Relaxed point defects in Zn2SiO4 (I-42d)

Each is one defect in a periodic cell, named by the atoms that it adds and removes. Nearby atoms may have rearranged, and its site needn't be the most stable one. Unless it was free, the lattice is the bulk crystal's, which may come from another functional.

One O vacancy (O31Si8Zn16, charge +2), loosely relaxed in r2SCAN+rVV10:
55
Lattice="0 6.9923 -6.423 6.9923 0 -6.423 -6.9923 0 -6.423" pbc="T T T"
O 0.156 5.706 -16.97
Zn -2.369 5.18 -15.245
O -1.334 6.81 -15.099
Si 0.036 3.467 -14.466
O 3.397 4.833 -13.918
O -3.576 4.847 -13.744
Zn 1.769 5.874 -13.636
O -0.092 2.114 -13.543
O 0.166 4.77 -13.481
Si -3.518 3.502 -12.807
O 4.876 6.906 -12.164
Zn -1.114 5.215 -12.077
O -2.132 6.889 -12.097
Zn 0.813 1.478 -12.041
Zn 5.959 5.304 -12.001
O -2.173 3.576 -11.862
Si 3.528 6.941 -11.246
O -0.068 5.599 -10.468
O -0.158 1.41 -10.411
O 3.531 1.486 -10.421
Zn -1.831 2.401 -10.36
Zn -5.256 4.571 -10.416
O 3.468 5.53 -10.386
O -3.684 5.726 -10.388
O -3.401 1.282 -10.302
Zn 1.71 4.945 -10.048
Si 0.019 0.002 -9.558
O 1.221 3.409 -9.008
O 5.681 3.565 -8.967
Zn -2.461 5.495 -8.969
Zn 2.389 1.793 -8.854
O -5.606 3.349 -8.944
Zn -4.635 1.67 -8.842
O 1.355 6.975 -8.823
O 1.382 0.123 -8.676
O -1.592 3.589 -8.51
Si 0.021 3.489 -7.911
O -3.378 2.032 -7.373
O 3.537 2.165 -7.323
Zn -1.673 0.956 -7.178
Zn 5.172 1.166 -7.214
Zn 1.789 5.898 -7.216
O -0.05 2.085 -7.106
Si -2.782 3.499 -7.141
O 0.154 4.877 -7.089
O -4.849 0.178 -5.82
O 2.135 0.012 -5.674
O -2.008 3.605 -5.728
Zn 1.158 1.704 -5.603
O 2.113 3.401 -5.497
Si -3.53 0.092 -4.859
O -0.107 1.377 -4.153
Zn -1.755 2.462 -4.12
Si -0.069 0.042 -3.237
O -1.387 0.03 -2.287

One interstitial O atom (O33Si8Zn16, charge -2), relaxed in r2SCAN+rVV10:
57
Lattice="0 6.9923 -6.423 6.9923 0 -6.423 -6.9923 0 -6.423" pbc="T T T"
O 1.752 6.576 -16.858
O -0.288 5.421 -16.691
Si 0.181 6.944 -16.085
Zn -2.177 5.261 -15.346
Si -0.039 3.443 -14.454
O -3.469 4.79 -13.786
O 3.35 4.948 -13.776
O -0.039 2.056 -13.586
O -0.026 4.792 -13.522
Zn 1.613 5.867 -13.526
Si 3.493 3.565 -12.895
Zn 1.14 1.678 -12.078
O 4.832 6.894 -12.148
O -2.062 3.411 -12.002
O 2.129 3.418 -11.995
Zn -1.315 5.26 -11.959
Zn 5.93 5.264 -12.017
Si -3.674 6.947 -11.218
Si 3.501 6.988 -11.195
O -0.047 1.336 -10.588
O -3.206 5.421 -10.617
O 0.092 5.628 -10.593
Zn -1.699 2.333 -10.372
Zn -5.24 4.616 -10.442
Zn 1.749 4.575 -10.442
O 3.548 1.341 -10.296
O -3.409 1.375 -10.324
O 3.407 5.627 -10.291
Si -0.003 6.989 -9.689
O -1.299 3.659 -8.963
O -5.658 3.413 -8.936
O 1.369 3.416 -8.891
O 5.56 3.411 -8.88
Zn -2.43 5.262 -8.869
O -1.359 0.047 -8.811
Zn -4.602 1.746 -8.797
Zn 2.358 1.675 -8.806
O -1.334 6.893 -8.736
O 1.083 0.303 -8.274
Si 0.005 3.565 -7.99
O -3.303 2.308 -7.473
Zn 1.886 5.866 -7.357
O 3.539 2.055 -7.298
Zn -1.748 1.069 -7.23
Zn 5.247 1.102 -7.23
O 0.148 4.948 -7.11
O -0.195 2.309 -6.988
Si 3.537 3.442 -6.43
O -4.582 0.299 -6.18
O -2.137 0.044 -5.651
Zn 1.105 1.744 -5.668
O 2.118 0.075 -5.634
O 2.165 3.41 -5.524
O -2.194 3.661 -5.502
O -0.086 1.374 -4.138
Zn -1.793 2.337 -4.093
O 1.381 0.076 -2.403

One interstitial O atom (O33Si8Zn16, charge -1, atomic moments summing to 0.9 μB), relaxed in r2SCAN+rVV10:
57
Lattice="0 6.9923 -6.423 6.9923 0 -6.423 -6.9923 0 -6.423" pbc="T T T"
O -0.26 5.452 -16.763
O 1.752 6.659 -16.848
Si 0.083 6.961 -16.106
Zn -2.222 5.266 -15.328
Si -0.031 3.467 -14.451
O -3.491 4.812 -13.788
O 3.364 4.899 -13.769
O -0.033 2.075 -13.592
O -0.004 4.813 -13.518
Zn 1.649 5.838 -13.519
O 4.829 6.9 -12.168
Zn 1.118 1.726 -12.067
Zn 5.889 5.254 -12.06
O 2.135 3.414 -11.963
O -2.071 3.455 -12.006
Zn -1.274 5.266 -11.977
Si -3.575 6.96 -11.2
Si 3.5 6.99 -11.217
O -0.09 1.345 -10.597
O 0.08 5.628 -10.572
O -3.232 5.451 -10.547
Zn -1.731 2.368 -10.401
Zn -5.241 4.63 -10.44
Zn 1.75 4.602 -10.442
O 3.592 1.348 -10.29
O -3.417 1.374 -10.339
O 3.42 5.627 -10.313
Si -0.001 6.989 -9.667
O -5.656 3.441 -8.942
O 1.363 3.415 -8.922
O 5.569 3.456 -8.878
O -1.332 3.604 -8.928
O -1.356 0.027 -8.774
Zn 2.382 1.729 -8.822
Zn -4.627 1.761 -8.841
Zn -2.389 5.253 -8.825
O -1.331 6.9 -8.717
O 1.176 0.209 -8.406
Si 0.009 3.523 -8.004
O -3.384 2.215 -7.416
Zn 1.848 5.837 -7.361
O 3.532 2.076 -7.295
Zn -1.747 1.108 -7.232
Zn 5.246 1.125 -7.23
O 0.132 4.9 -7.118
O -0.113 2.218 -7.045
Si -3.504 3.522 -6.459
Si 3.529 3.466 -6.433
O -4.678 0.199 -6.042
O -2.138 0.028 -5.689
O 2.115 0.073 -5.657
Zn 1.131 1.761 -5.622
O 2.161 3.44 -5.518
O -2.162 3.605 -5.538
O -0.076 1.374 -4.121
Zn -1.759 2.371 -4.063
O 1.384 0.072 -2.38

One interstitial Si atom (O32Si9Zn16, charge +4), loosely relaxed in r2SCAN+rVV10:
57
Lattice="0 6.9923 -6.423 6.9923 0 -6.423 -6.9923 0 -6.423" pbc="T T T"
O -0.326 5.567 -16.979
O 1.343 6.88 -15.292
Si -0.02 3.587 -14.521
Zn -2.134 5.716 -14.128
O -0.118 2.228 -13.66
O -3.654 4.756 -13.742
O 3.638 4.961 -13.677
O -0.153 4.965 -13.636
Zn 1.746 5.876 -13.65
Si 3.511 3.587 -12.783
O -2.185 6.819 -12.267
Zn 1.098 1.822 -12.106
O -2.161 3.501 -11.962
O 2.109 3.568 -11.974
O 2.151 6.868 -11.998
Zn -1.062 5.093 -11.806
O 4.876 3.687 -11.701
Si -3.579 6.932 -11.351
O -0.054 1.352 -10.605
Zn -5.334 4.592 -10.536
O -3.636 5.562 -10.465
O 3.52 1.285 -10.418
Zn -1.75 2.33 -10.433
Si 5.245 4.715 -10.444
O 0.123 5.557 -10.416
O -3.445 1.349 -10.268
Zn 1.822 4.589 -10.344
O 3.828 5.567 -10.31
Si -0.066 0.04 -9.67
Si 0.073 6.928 -9.531
O 5.612 3.682 -9.188
Zn -2.44 5.082 -9.093
O 1.411 3.325 -8.97
Zn 2.343 1.622 -8.867
O -1.337 3.501 -8.903
O -5.608 3.565 -8.903
Zn -4.603 1.817 -8.77
O -1.399 0.1 -8.738
O -1.322 6.819 -8.614
Si 0.074 3.413 -8.052
Zn 5.2 1.302 -7.257
O 3.474 2.069 -7.334
Zn -1.704 1.304 -7.183
O -3.385 2.224 -7.216
Zn 1.742 5.848 -7.226
O 0.023 2.069 -7.114
O 0.149 4.757 -7.12
Zn -1.393 5.708 -6.777
Si 3.421 3.411 -6.39
O -4.966 0.079 -5.757
O 4.892 0.089 -5.713
Zn 1.154 1.615 -5.582
O 2.082 3.318 -5.476
Si 3.562 0.035 -4.776
O -0.034 1.281 -4.041
Zn -1.753 1.959 -4.006
O 1.463 0.07 -2.282

O in place of one Zn atom (O33Si8Zn15, charge -4), relaxed in r2SCAN+rVV10:
56
Lattice="0 6.9923 -6.423 6.9923 0 -6.423 -6.9923 0 -6.423" pbc="T T T"
O -0.071 5.669 -16.952
Zn -2.37 5.269 -15.291
O 1.345 6.983 -15.133
Si -0.102 3.52 -14.623
O -0.229 4.965 -13.859
O -0.128 2.158 -13.789
O -3.608 4.817 -13.829
O 3.612 4.923 -13.582
Zn 1.76 5.75 -13.606
Si 3.321 3.515 -12.542
O 1.718 4.103 -12.461
O -2.139 6.75 -12.23
O -2.146 3.466 -12.076
Zn -1.008 5.111 -12.11
Zn 5.743 5.294 -12.098
O -4.832 6.657 -11.937
Si -3.408 6.661 -11.189
O 3.067 2.967 -10.905
Zn -5.331 4.713 -10.627
Zn -1.684 2.346 -10.514
Zn 1.752 4.453 -10.507
O 0.069 5.602 -10.546
O -0.017 1.416 -10.415
O -3.412 5.228 -10.373
O -3.474 1.45 -10.268
O 3.386 5.718 -10.338
Si -0.042 0.036 -9.594
Si -0.003 6.945 -9.609
Zn 2.322 1.767 -9.279
O -5.696 3.514 -9.084
O 5.547 3.581 -9.144
O 1.329 3.425 -8.852
O -1.362 3.507 -8.922
O -1.455 0.016 -8.73
Zn -4.705 1.862 -8.71
Zn -2.383 5.173 -8.735
O -1.222 6.743 -8.558
Si -0.031 3.448 -7.978
O 3.529 2.109 -7.499
Zn 5.239 1.159 -7.278
Zn -1.91 1.184 -7.185
Zn 1.722 5.911 -7.22
O -0.13 2.054 -7.126
O -3.614 2.155 -7.146
O 0.094 4.806 -7.066
Si 3.46 3.427 -6.551
O 4.835 0.073 -5.659
O 2.117 0.164 -5.717
O -1.968 3.512 -5.727
Zn 1.003 1.742 -5.585
O 2.115 3.359 -5.608
Si 3.447 0.099 -4.778
O -0.189 1.299 -4.092
Zn -2.006 2.352 -4.106
O -3.153 0.767 -3.621
O 1.404 0.078 -2.345

O in place of one Zn atom (O33Si8Zn15, charge -1, atomic moments summing to 0.9 μB), loosely relaxed in r2SCAN+rVV10:
56
Lattice="0 6.9923 -6.423 6.9923 0 -6.423 -6.9923 0 -6.423" pbc="T T T"
O 0.104 5.593 -16.966
Si 0.016 6.827 -15.939
Zn -2.44 5.203 -15.274
O -1.391 6.871 -15.151
Si -0.009 3.481 -14.499
O 3.577 4.917 -13.85
O -3.617 4.834 -13.791
O -0.066 2.125 -13.667
O 0.033 4.897 -13.656
Zn 1.807 5.724 -13.56
O -2.133 6.88 -12.198
O 2.151 3.749 -12.136
Zn -1.089 5.225 -12.1
Zn 5.88 5.281 -12.064
O 4.874 6.958 -12.084
O -2.154 3.572 -11.989
Si -3.517 6.98 -11.307
O 0.868 1.939 -10.842
O 0.074 5.627 -10.577
O -0.251 1.276 -10.455
Zn 1.727 4.541 -10.483
Zn -5.185 4.592 -10.495
O 3.653 1.325 -10.372
Zn -1.932 2.464 -10.431
O -3.534 5.613 -10.38
O -3.483 1.354 -10.278
O 3.393 5.635 -10.329
O -5.615 3.456 -8.971
O -1.286 3.582 -9.008
O 5.645 3.621 -9.032
Zn 2.433 1.699 -8.915
O 1.41 3.41 -8.904
Zn -2.302 5.273 -8.933
O 1.369 0.049 -8.677
Zn -4.702 1.748 -8.685
O -1.316 6.92 -8.739
Si 0.026 3.492 -8.038
O 3.604 2.109 -7.384
O -3.36 2.199 -7.364
Zn -1.766 1.108 -7.229
Zn 5.328 1.124 -7.196
O -0.09 2.117 -7.163
Zn 1.72 5.942 -7.21
O 0.082 4.845 -7.133
Si 3.486 3.47 -6.492
Si -3.455 3.574 -6.473
O -4.873 0.008 -5.719
O 2.163 0.076 -5.744
Zn 1.115 1.712 -5.671
O 2.142 3.368 -5.564
O -2.096 3.602 -5.549
Si 3.485 0.005 -4.786
O -0.069 1.352 -4.168
Zn -1.729 2.393 -4.06
Si 0.014 0.001 -3.251
O 1.386 0.04 -2.374

O in place of one Zn atom (O33Si8Zn15, charge -3, atomic moments summing to 0.9 μB), relaxed in r2SCAN+rVV10:
56
Lattice="0 6.9923 -6.423 6.9923 0 -6.423 -6.9923 0 -6.423" pbc="T T T"
O -0.018 5.649 -16.952
Zn -2.418 5.269 -15.298
O -1.433 6.948 -15.147
Si -0.093 3.504 -14.612
O -0.136 2.146 -13.78
O -3.618 4.82 -13.816
O -0.125 4.934 -13.793
O 3.529 4.878 -13.659
Zn 1.74 5.757 -13.611
Si 3.359 3.502 -12.626
O 1.744 4.036 -12.389
O -2.133 6.789 -12.219
Zn -1.051 5.139 -12.102
Zn 5.815 5.299 -12.077
O -2.155 3.496 -12.046
O -4.834 6.763 -11.971
Si -3.428 6.748 -11.209
O 2.966 2.951 -11.015
Zn -5.295 4.689 -10.587
O 0.07 5.604 -10.553
Zn -1.697 2.343 -10.513
Zn 1.719 4.463 -10.457
O -0.053 1.399 -10.427
O -3.441 5.336 -10.363
O -3.47 1.414 -10.291
O 3.355 5.682 -10.349
O 3.826 0.905 -10.091
Si -0.035 0.025 -9.611
Si -0.01 6.95 -9.615
Zn 2.335 1.716 -9.1
O -5.689 3.486 -9.069
O 5.548 3.609 -9.123
O 1.343 3.397 -8.853
O -1.357 3.515 -8.93
Zn -2.375 5.171 -8.759
O 1.347 0.001 -8.71
Zn -4.698 1.831 -8.736
O -1.257 6.759 -8.593
Si -0.028 3.448 -7.986
O 3.54 2.105 -7.456
Zn -1.884 1.149 -7.223
Zn 5.253 1.136 -7.249
O -3.569 2.148 -7.195
Zn 1.72 5.937 -7.203
O -0.137 2.068 -7.115
O 0.097 4.813 -7.086
Si 3.46 3.439 -6.524
O 4.818 0.006 -5.683
O 2.106 0.132 -5.738
O -1.997 3.553 -5.69
Zn 1.021 1.735 -5.59
O 2.115 3.362 -5.589
Si 3.438 0.062 -4.795
O -0.183 1.309 -4.1
Zn -1.94 2.376 -4.11
O 1.392 0.072 -2.349

O in place of one Zn atom (O33Si8Zn15, charge +1, atomic moments summing to 0.9 μB), loosely relaxed in r2SCAN+rVV10:
56
Lattice="0 6.9923 -6.423 6.9923 0 -6.423 -6.9923 0 -6.423" pbc="T T T"
O 0.051 5.527 -16.908
Si -0.014 6.923 -16.055
Zn -2.431 5.178 -15.285
O -1.363 6.803 -15.118
Si 0.09 3.628 -14.486
O -3.629 4.827 -13.806
O 3.4 4.83 -13.771
Zn 1.81 5.966 -13.678
O 0.137 4.947 -13.554
O 0.044 2.292 -13.413
O 1.18 2.203 -12.328
O 4.847 6.836 -12.171
O 1.961 3.408 -12.123
Zn -1.105 5.268 -12.053
O -2.16 6.898 -12.135
O -2.137 3.611 -11.971
Zn 5.908 5.198 -12.042
O -4.918 6.865 -12.008
Si 3.502 6.958 -11.252
Si -3.513 6.982 -11.211
O -0.246 1.295 -10.47
Zn -1.755 2.441 -10.473
Zn -5.182 4.648 -10.49
O 0.051 5.651 -10.518
O 3.565 1.396 -10.38
Zn 1.687 4.629 -10.356
O 3.372 5.565 -10.381
O -3.356 1.309 -10.332
O -3.524 5.655 -10.242
O -5.571 3.434 -8.951
O 1.333 3.363 -8.961
Zn -4.579 1.74 -8.882
Zn 2.402 1.734 -8.862
O -1.375 3.584 -8.927
O 1.361 0.087 -8.763
O 5.671 3.504 -8.85
Zn -2.318 5.286 -8.791
O -1.316 6.976 -8.664
Si -0.01 3.465 -8.03
O -3.392 2.076 -7.362
O 3.618 2.12 -7.346
Zn -1.734 1.034 -7.23
Zn 1.726 5.934 -7.199
Zn 5.282 1.116 -7.139
O -0.114 2.119 -7.112
O 0.089 4.827 -7.128
Si -3.462 3.443 -6.528
Si 3.492 3.489 -6.453
O 2.137 0.098 -5.717
Zn 1.102 1.756 -5.624
O 2.159 3.389 -5.516
O -2.239 3.576 -5.476
O -0.075 1.381 -4.111
Zn -1.745 2.366 -4.004
Si 0.011 0.03 -3.2
O 1.381 0.093 -2.314

O in place of one Si atom (O33Si7Zn16, charge -2), loosely relaxed in r2SCAN+rVV10:
56
Lattice="0 6.9923 -6.423 6.9923 0 -6.423 -6.9923 0 -6.423" pbc="T T T"
O -0.264 5.539 -16.827
O -0.659 6.814 -16.274
O 1.85 6.714 -15.195
O -1.392 6.575 -14.995
Si -0.01 3.454 -14.425
O 3.475 4.836 -13.741
O -3.563 4.876 -13.655
O -0.109 2.034 -13.621
Zn 1.738 5.906 -13.526
O 0.113 4.745 -13.437
O 4.796 6.928 -12.24
O -2.094 6.961 -12.237
Zn 1.07 1.701 -12.112
Zn 5.775 5.265 -12.104
O 2.2 3.361 -12.034
O -2.142 3.492 -11.964
Zn -1.2 5.205 -12.047
Si 3.511 6.986 -11.226
O 0.074 5.628 -10.578
Zn -1.557 2.356 -10.455
Zn 1.659 4.451 -10.536
O -3.423 5.577 -10.531
O 3.547 1.352 -10.402
O 0.297 2.017 -10.45
O 3.393 5.565 -10.411
O -3.259 1.304 -10.271
Zn -5.311 5.153 -9.979
Si 0.016 6.992 -9.675
Zn 1.841 1.577 -9.152
Zn -4.589 1.813 -8.927
O -5.66 3.447 -8.944
O 5.597 3.483 -8.883
O -1.353 3.655 -8.906
Zn 4.44 5.043 -8.868
Zn -2.446 5.305 -8.867
O 1.474 3.618 -8.787
O -1.34 6.921 -8.76
Si 0.025 3.568 -8.037
Zn -1.658 1.09 -7.358
O -3.346 2.109 -7.423
Zn 5.067 1.184 -7.348
O 3.412 2.157 -7.325
Zn 1.75 5.858 -7.277
O -0.019 2.133 -7.222
O 0.06 4.895 -7.07
Si -3.432 3.446 -6.481
Si 3.419 3.474 -6.36
O -4.86 0.056 -5.768
O 2.098 0.132 -5.607
Zn 1.125 1.853 -5.623
O -2.082 3.502 -5.557
O 2.108 3.483 -5.393
Si -3.464 0.012 -4.906
O -0.094 1.358 -4.155
Zn -1.785 2.339 -4.002
O 1.391 0.099 -2.364

O in place of one Si atom (O33Si7Zn16, charge -4), relaxed in r2SCAN+rVV10:
56
Lattice="0 6.9923 -6.423 6.9923 0 -6.423 -6.9923 0 -6.423" pbc="T T T"
O -0.729 5.751 -16.629
Zn -2.218 5.468 -15.368
O 1.832 6.671 -15.325
Si 0.068 3.442 -14.393
O -3.455 4.905 -13.906
O 3.435 4.89 -13.687
Zn 1.672 5.945 -13.631
O -0.011 2.036 -13.547
O 0.083 4.809 -13.478
Si 3.447 3.54 -12.778
O -2.11 3.426 -12.137
Zn 5.759 5.36 -12.115
O -2.011 6.908 -12.134
Zn 1.117 1.679 -12.018
Zn -1.185 5.09 -11.958
O 2.084 3.473 -11.907
Si -3.394 6.983 -11.264
O -3.58 1.532 -10.562
O -3.319 5.548 -10.469
O 0.052 5.659 -10.513
O 3.312 5.731 -10.452
O 3.612 1.373 -10.407
O 0.286 1.744 -10.366
Zn 1.717 4.612 -10.387
Zn -1.565 1.767 -10.067
Zn -5.201 5.049 -10.035
Zn 1.914 1.571 -9.137
O -1.4 3.564 -8.903
Zn -4.414 1.673 -8.803
O -5.52 3.388 -8.803
O 5.64 3.457 -8.769
O 1.397 3.566 -8.793
Zn -2.382 5.274 -8.781
O -2.118 0.401 -8.747
O -1.363 6.972 -8.735
Si -0.033 3.575 -8.014
O 3.415 2.15 -7.504
Zn 5.141 1.3 -7.319
O -3.467 2.159 -7.186
O -0.026 5.003 -7.206
Zn 1.803 5.779 -7.221
Zn -1.689 1.184 -7.124
O -0.061 2.246 -7.051
Si 3.509 3.507 -6.59
O 4.73 0.041 -5.841
O 1.974 0.186 -5.761
O -4.779 0.004 -5.727
O 2.166 3.642 -5.683
Zn 1.185 2.02 -5.499
O -2.193 3.626 -5.463
Si 3.373 0.098 -4.923
O 0.118 4.624 -4.383
O -0.064 1.404 -4.096
Zn -1.729 2.491 -3.961
Si 0.009 0.041 -3.197
O 1.377 0.08 -2.298

O in place of one Si atom (O33Si7Zn16, charge -1, atomic moments summing to 0.9 μB), loosely relaxed in r2SCAN+rVV10:
56
Lattice="0 6.9923 -6.423 6.9923 0 -6.423 -6.9923 0 -6.423" pbc="T T T"
O -0.287 5.487 -16.821
O -0.675 6.75 -16.279
O 1.662 6.689 -15.289
O -1.372 6.566 -15.017
Si -0.009 3.465 -14.412
O 3.471 4.847 -13.753
O -3.601 4.879 -13.657
O -0.105 2.061 -13.581
Zn 1.754 5.905 -13.581
O 0.111 4.777 -13.449
Zn 5.777 5.26 -12.157
O 4.831 6.942 -12.232
O -2.113 6.967 -12.242
Zn 1.075 1.722 -12.079
O 2.187 3.378 -12.013
O -2.15 3.53 -11.957
Zn -1.184 5.232 -12.048
O 0.068 5.64 -10.566
Zn -1.585 2.378 -10.47
Zn 1.703 4.554 -10.542
O -3.425 5.609 -10.469
O 3.553 1.358 -10.371
O 0.236 1.836 -10.403
O 3.421 5.589 -10.403
O -3.265 1.317 -10.286
Zn -5.286 5.022 -10.102
Zn 1.926 1.586 -9.122
Zn -4.584 1.813 -8.923
O -5.663 3.439 -8.935
O 5.589 3.474 -8.863
O -1.335 3.627 -8.916
O 1.463 3.567 -8.873
Zn 4.415 5.01 -8.853
Zn -2.379 5.282 -8.858
O -1.336 6.934 -8.739
Si 0.05 3.543 -8.057
O -3.351 2.115 -7.413
Zn -1.654 1.119 -7.334
Zn 5.082 1.213 -7.335
O 3.39 2.159 -7.292
Zn 1.742 5.909 -7.267
O 0.014 2.114 -7.228
O 0.094 4.87 -7.09
Si -3.45 3.456 -6.478
Si 3.408 3.493 -6.342
O -4.872 0.059 -5.728
O 2.119 0.121 -5.646
Zn 1.137 1.847 -5.611
O -2.092 3.514 -5.562
O 2.103 3.51 -5.349
Si -3.464 0.022 -4.886
Si 3.525 0.005 -4.82
O -0.094 1.366 -4.157
Zn -1.774 2.358 -4.008
Si 0.013 0.015 -3.243
O 1.394 0.111 -2.365

O in place of one Si atom (O33Si7Zn16, charge -3, atomic moments summing to 0.9 μB), loosely relaxed in r2SCAN+rVV10:
56
Lattice="0 6.9923 -6.423 6.9923 0 -6.423 -6.9923 0 -6.423" pbc="T T T"
O 0.085 5.274 -17.323
O -0.561 6.139 -16.429
O 1.971 6.583 -15.367
Zn -2.277 5.478 -15.291
Si 0.039 3.52 -14.435
O -3.537 4.871 -13.845
O 3.484 4.882 -13.652
Zn 1.704 5.94 -13.662
O -0.072 2.105 -13.615
O 0.089 4.845 -13.476
Si 3.453 3.525 -12.756
Zn 5.709 5.294 -12.302
O 4.771 6.982 -12.229
Zn 1.071 1.706 -12.063
O -2.107 3.437 -12.115
O -1.989 6.939 -12.113
O 2.083 3.457 -11.891
Zn -1.187 5.106 -11.939
Si -3.387 6.983 -11.267
O -3.566 1.491 -10.555
O -3.261 5.516 -10.537
O 0.056 5.654 -10.483
O 3.602 1.359 -10.38
O 0.227 1.518 -10.409
Zn 1.731 4.629 -10.382
O 3.375 5.677 -10.429
Zn -5.119 4.928 -10.149
Zn -1.604 1.718 -10.024
Zn 1.907 1.48 -9.158
O -5.578 3.426 -8.9
O 1.387 3.43 -8.904
O -1.397 3.511 -8.917
O 5.663 3.675 -8.908
Zn -4.445 1.699 -8.815
Zn -2.4 5.241 -8.817
O -2.199 0.371 -8.669
O -1.372 6.95 -8.691
Si -0.004 3.501 -8.069
O 3.389 2.142 -7.418
Zn 5.105 1.279 -7.275
O 0.046 4.921 -7.255
O -3.494 2.174 -7.203
Zn 1.798 5.845 -7.225
Zn -1.707 1.212 -7.09
O -0.03 2.191 -7.077
Si 3.475 3.5 -6.496
O -4.77 0.041 -5.73
O 1.996 0.114 -5.73
Zn 1.184 1.928 -5.515
O -2.16 3.58 -5.453
O 2.135 3.607 -5.543
Si 3.401 0.051 -4.9
O -0.086 1.409 -4.07
Zn -1.777 2.434 -3.912
Si -0.009 0.038 -3.174
O 1.369 0.104 -2.291

O in place of one Si atom (O33Si7Zn16, charge +1, atomic moments summing to 2.6 μB), loosely relaxed in r2SCAN+rVV10:
56
Lattice="0 6.9923 -6.423 6.9923 0 -6.423 -6.9923 0 -6.423" pbc="T T T"
O -0.1 5.16 -16.935
Zn -2.3 5.194 -15.314
O -1.136 6.813 -14.758
Si 0.04 3.437 -14.485
O -3.575 4.856 -13.85
O 3.426 4.883 -13.745
O -0.096 2.072 -13.608
O 0.083 4.773 -13.544
Zn 1.72 5.744 -13.405
Zn 1.135 1.794 -12.135
Zn 5.857 5.2 -12.137
Zn -1.139 5.251 -12.08
O -2.242 6.877 -12.125
O 4.974 6.937 -12.145
O 2.141 3.473 -11.978
O -2.157 3.602 -12.008
Si -3.613 6.976 -11.234
O 0.112 5.642 -10.636
O 0.098 1.834 -10.511
Zn -1.719 2.494 -10.47
Zn -5.273 4.506 -10.469
Zn 1.799 4.659 -10.448
O 3.513 5.635 -10.351
O -3.252 1.333 -10.276
O 3.483 1.359 -10.35
O -3.736 5.66 -10.277
O -0.003 0 -9.098
O 1.306 3.451 -9
O 5.687 3.542 -8.996
Zn -4.545 1.703 -8.868
Zn 2.297 1.798 -8.894
O -5.571 3.351 -8.924
O -1.421 3.644 -8.921
Zn -2.446 5.291 -8.866
O -1.372 6.915 -8.826
O 1.143 0.168 -8.349
Si -0.037 3.556 -8.064
O 3.57 2.137 -7.427
Zn 5.219 1.079 -7.302
O -3.428 2.11 -7.324
Zn 1.772 5.92 -7.301
O 0.099 4.918 -7.184
O -0.076 2.215 -7.128
Zn -1.719 1.253 -6.984
Si -3.496 3.496 -6.459
Si 3.495 3.497 -6.509
O -4.975 0.056 -5.718
O 2.241 0.119 -5.697
Zn 1.138 1.745 -5.654
O 2.159 3.392 -5.579
O -2.136 3.517 -5.56
Si 3.615 0.019 -4.811
O -0.114 1.351 -4.213
Zn -1.798 2.339 -4.025
Si -0.001 0.001 -3.294
O 1.374 0.078 -2.407

Zn in place of one O atom (O31Si8Zn17, charge +4), loosely relaxed in r2SCAN+rVV10:
56
Lattice="0 6.9923 -6.423 6.9923 0 -6.423 -6.9923 0 -6.423" pbc="T T T"
O 0.142 5.696 -17.073
Zn -2.303 5.14 -15.334
O -1.362 6.771 -15.174
Si 0.137 3.446 -14.422
Zn 1.919 5.924 -14.093
O 3.418 4.788 -13.804
O -0.03 2.061 -13.582
O 0.37 4.7 -13.31
Zn -5.358 5.902 -13.26
O 2.143 6.934 -12.29
O 4.88 6.888 -12.211
O -2.125 6.862 -12.081
Zn 0.828 1.539 -12.017
O -2.215 3.584 -11.961
Zn -1.205 5.199 -12.034
Zn 5.891 5.24 -12.049
Zn 1.549 5.075 -11.714
Si 3.516 6.933 -11.351
O -0.28 1.428 -10.496
Zn -5.258 4.547 -10.465
O 3.334 5.458 -10.546
O 0.07 5.553 -10.525
O -3.501 1.244 -10.385
Zn -1.942 2.397 -10.436
O 3.673 1.474 -10.338
O -3.656 5.701 -10.313
Si -0.054 0.015 -9.694
Si 0.015 6.952 -9.631
Zn 2.028 5.001 -9.158
O 1.155 3.329 -9.055
O 1.328 0.199 -8.858
Zn 2.407 1.815 -8.916
O -5.517 3.392 -8.919
O 5.783 3.593 -8.915
Zn -2.401 5.395 -8.923
Zn -4.645 1.625 -8.839
O -1.324 6.923 -8.727
O 1.401 6.867 -8.706
O -1.643 3.508 -8.513
Si -0.029 3.391 -7.933
O 3.296 4.82 -7.479
O -3.408 1.961 -7.362
O 3.547 2.125 -7.374
Zn 5.207 1.141 -7.283
Zn -1.711 0.876 -7.216
O -0.089 1.998 -7.12
Si -2.787 3.41 -7.107
O 0.116 4.799 -7.129
Si 3.436 3.478 -6.481
O -4.821 0.237 -5.667
O -1.996 3.511 -5.701
Zn 1.143 1.677 -5.644
O 2.081 3.409 -5.582
Si -3.471 0.092 -4.76
O 0.043 1.331 -4.074
Zn -1.614 2.414 -4.083
